Relaxed crystal structures

Cu4(SO4)Te (P213), relaxed in r2SCAN:
{"group": "P2_13", "cell": {"a": 8.176}, "sites": [["Cu", "4a", -0.0004, -0.0004, -0.0004], ["Cu", "12b", 0.0313, 0.1135, 0.281], ["Te", "4a", 0.6654, 0.6654, 0.6654], ["S", "4a", 0.3794, 0.3794, 0.3794], ["O", "4a", 0.2763, 0.2763, 0.2763], ["O", "12b", 0.0156, 0.5114, 0.7764]]}

Ag4(SO4)Se (P213), relaxed in r2SCAN:
{"group": "P2_13", "cell": {"a": 8.618}, "sites": [["Ag", "4a", -0.0154, -0.0154, -0.0154], ["Ag", "12b", 0.0042, 0.1107, 0.2784], ["Se", "4a", 0.6542, 0.6542, 0.6542], ["S", "4a", 0.3769, 0.3769, 0.3769], ["O", "4a", 0.279, 0.279, 0.279], ["O", "12b", 0.0432, 0.4994, 0.7849]]}

Au4(SO4)Te (P213), relaxed in r2SCAN:
{"group": "P2_13", "cell": {"a": 8.736}, "sites": [["Au", "4a", -0.0132, -0.0132, -0.0132], ["Au", "12b", 0.0281, 0.0654, 0.2823], ["Te", "4a", 0.6964, 0.6964, 0.6964], ["S", "4a", 0.3794, 0.3794, 0.3794], ["O", "4a", 0.2837, 0.2837, 0.2837], ["O", "12b", 0.0336, 0.5038, 0.7875]]}

Ag4(SeO4)Te (P213), relaxed in r2SCAN:
{"group": "P2_13", "cell": {"a": 8.886}, "sites": [["Ag", "4a", -0.0086, -0.0086, -0.0086], ["Ag", "12b", 0.0197, 0.1026, 0.2846], ["Te", "4a", 0.6696, 0.6696, 0.6696], ["Se", "4a", 0.375, 0.375, 0.375], ["O", "4a", 0.2687, 0.2687, 0.2687], ["O", "12b", 0.0264, 0.5013, 0.7749]]}

Cu4(SO4)Te (P213), relaxed in MS2:
{"group": "P2_13", "cell": {"a": 8.14}, "sites": [["Cu", "4a", 0.0016, 0.0016, 0.0016], ["Cu", "12b", 0.0325, 0.1092, 0.2809], ["Te", "4a", 0.6686, 0.6686, 0.6686], ["S", "4a", 0.3811, 0.3811, 0.3811], ["O", "4a", 0.2779, 0.2779, 0.2779], ["O", "12b", 0.0139, 0.5084, 0.7777]]}
